Relaxed crystal structures

Bi3TeS6 (P21/m), relaxed in r2SCAN+rVV10:
{"group": "P2_1/m", "cell": {"a": 11.743, "b": 4.196, "c": 11.629, "beta": 108.98}, "sites": [["Bi", "2e", 0.0445, 0.25, 0.341], ["Bi", "2e", 0.4257, 0.25, 0.8545], ["Bi", "2e", 0.6533, 0.25, 0.5687], ["Te", "2e", 0.8399, 0.25, 0.0322], ["S", "2e", 0.0462, 0.25, 0.8914], ["S", "2e", 0.2329, 0.25, 0.2693], ["S", "2e", 0.4105, 0.25, 0.0792], ["S", "2e", 0.4323, 0.25, 0.6029], ["S", "2e", 0.7561, 0.25, 0.1959], ["S", "2e", 0.8755, 0.25, 0.5118]]}

As3TeSe6 (P21/m), relaxed in r2SCAN+rVV10:
{"group": "P2_1/m", "cell": {"a": 11.723, "b": 3.699, "c": 12.1, "beta": 104.11}, "sites": [["As", "2e", 0.0933, 0.25, 0.3614], ["As", "2e", 0.4136, 0.25, 0.8753], ["As", "2e", 0.6317, 0.25, 0.5484], ["Te", "2e", 0.8423, 0.25, 0.0121], ["Se", "2e", -0.0097, 0.25, 0.8605], ["Se", "2e", 0.2709, 0.25, 0.2942], ["Se", "2e", 0.3993, 0.25, 0.0701], ["Se", "2e", 0.443, 0.25, 0.6119], ["Se", "2e", 0.7459, 0.25, 0.1947], ["Se", "2e", 0.8565, 0.25, 0.4953]]}

Sb3TeSe6 (P21/m), relaxed in r2SCAN+rVV10:
{"group": "P2_1/m", "cell": {"a": 11.937, "b": 4.263, "c": 12.2, "beta": 108.36}, "sites": [["Sb", "2e", 0.0664, 0.25, 0.3445], ["Sb", "2e", 0.4232, 0.25, 0.8642], ["Sb", "2e", 0.6445, 0.25, 0.5612], ["Te", "2e", 0.8483, 0.25, 0.0388], ["Se", "2e", 0.0276, 0.25, 0.8758], ["Se", "2e", 0.2492, 0.25, 0.2728], ["Se", "2e", 0.4031, 0.25, 0.0721], ["Se", "2e", 0.4295, 0.25, 0.6032], ["Se", "2e", 0.7531, 0.25, 0.2009], ["Se", "2e", 0.8696, 0.25, 0.51]]}

Sb3TeS6 (P21/m), relaxed in r2SCAN+rVV10:
{"group": "P2_1/m", "cell": {"a": 12.329, "b": 4.098, "c": 11.533, "beta": 114.3}, "sites": [["Sb", "2e", 0.0634, 0.25, 0.3544], ["Sb", "2e", 0.4018, 0.25, 0.8579], ["Sb", "2e", 0.6397, 0.25, 0.5379], ["Te", "2e", 0.843, 0.25, 0.016], ["S", "2e", 0.0443, 0.25, 0.8927], ["S", "2e", 0.2386, 0.25, 0.2982], ["S", "2e", 0.4353, 0.25, 0.0828], ["S", "2e", 0.4884, 0.25, 0.6276], ["S", "2e", 0.762, 0.25, 0.1745], ["S", "2e", 0.8737, 0.25, 0.4983]]}

Bi3TeS6 (P-1), relaxed in r2SCAN+rVV10:
{"group": "P-1", "cell": {"a": 11.89, "b": 8.11, "c": 12.312, "alpha": 110.99, "beta": 107.07, "gamma": 85.96}, "sites": [["Bi", "2i", 0.0528, 0.082, 0.3512], ["Bi", "2i", 0.0478, 0.5669, 0.3466], ["Bi", "2i", 0.4315, 0.0378, 0.8425], ["Bi", "2i", 0.4453, 0.526, 0.8345], ["Bi", "2i", 0.655, 0.1538, 0.556], ["Bi", "2i", 0.6446, 0.6514, 0.5593], ["Te", "2i", 0.8342, 0.0699, 0.0482], ["Te", "2i", 0.8081, 0.5662, 0.0373], ["S", "2i", 1.0267, 0.208, 0.1578], ["S", "2i", 0.9447, 0.8079, 0.1044], ["S", "2i", 0.2505, 0.0114, 0.2866], ["S", "2i", 0.24, 0.5323, 0.277], ["S", "2i", 0.3944, 0.1534, 0.0572], ["S", "2i", 0.4066, 0.6743, 0.0573], ["S", "2i", 0.4468, 0.2034, 0.6206], ["S", "2i", 0.4429, 0.6787, 0.6243], ["S", "2i", 0.7556, 0.2086, 0.2141], ["S", "2i", 0.739, 0.6968, 0.2153], ["S", "2i", 0.8685, 0.1124, 0.4948], ["S", "2i", 0.8638, 0.5906, 0.4948]]}

Bi3TeS6 (P21/m), no spin, relaxed in r2SCAN+rVV10:
{"group": "P2_1/m", "cell": {"a": 11.474, "b": 3.903, "c": 11.894, "beta": 103.73}, "sites": [["Bi", "2e", 0.055, 0.25, 0.1481], ["Bi", "2e", 0.6582, 0.25, 0.0612], ["Bi", "2e", 0.843, 0.25, 0.5513], ["Te", "2e", 0.4593, 0.25, 0.6658], ["S", "2e", 0.1279, 0.25, 0.9457], ["S", "2e", 0.2886, 0.25, 0.7455], ["S", "2e", 0.359, 0.25, 0.4686], ["S", "2e", 0.4353, 0.25, 0.0982], ["S", "2e", 0.7845, 0.25, 0.7556], ["S", "2e", 0.9976, 0.25, 0.3698]]}

Bi3TeS6 (P21/m), relaxed in r2SCAN+rVV10:
{"group": "P2_1/m", "cell": {"a": 11.478, "b": 3.902, "c": 11.896, "beta": 103.71}, "sites": [["Bi", "2e", 0.0549, 0.25, 0.148], ["Bi", "2e", 0.6581, 0.25, 0.0611], ["Bi", "2e", 0.8432, 0.25, 0.5515], ["Te", "2e", 0.4592, 0.25, 0.6655], ["S", "2e", 0.1278, 0.25, 0.9456], ["S", "2e", 0.2886, 0.25, 0.7454], ["S", "2e", 0.3589, 0.25, 0.4685], ["S", "2e", 0.4354, 0.25, 0.0981], ["S", "2e", 0.7846, 0.25, 0.7557], ["S", "2e", 0.9975, 0.25, 0.3697]]}

Bi3TeS6 (P21/m), relaxed in LDA:
{"group": "P2_1/m", "cell": {"a": 11.252, "b": 3.84, "c": 11.475, "beta": 104.11}, "sites": [["Bi", "2e", 0.0588, 0.25, 0.1511], ["Bi", "2e", 0.663, 0.25, 0.0654], ["Bi", "2e", 0.8322, 0.25, 0.538], ["Te", "2e", 0.4717, 0.25, 0.6704], ["S", "2e", 0.1291, 0.25, 0.9382], ["S", "2e", 0.2875, 0.25, 0.7403], ["S", "2e", 0.3638, 0.25, 0.4635], ["S", "2e", 0.4358, 0.25, 0.1041], ["S", "2e", 0.7771, 0.25, 0.7525], ["S", "2e", 1.0041, 0.25, 0.3743]]}

Bi3TeS6 (P21/m), relaxed in LDA:
{"group": "P2_1/m", "cell": {"a": 11.326, "b": 4.155, "c": 11.259, "beta": 108.67}, "sites": [["Bi", "2e", 0.0334, 0.25, 0.3351], ["Bi", "2e", 0.4284, 0.25, 0.8519], ["Bi", "2e", 0.6577, 0.25, 0.5794], ["Te", "2e", 0.8341, 0.25, 0.0191], ["S", "2e", 0.046, 0.25, 0.8917], ["S", "2e", 0.2267, 0.25, 0.2545], ["S", "2e", 0.3985, 0.25, 0.0783], ["S", "2e", 0.4194, 0.25, 0.5947], ["S", "2e", 0.7524, 0.25, 0.1957], ["S", "2e", 0.8769, 0.25, 0.5135]]}
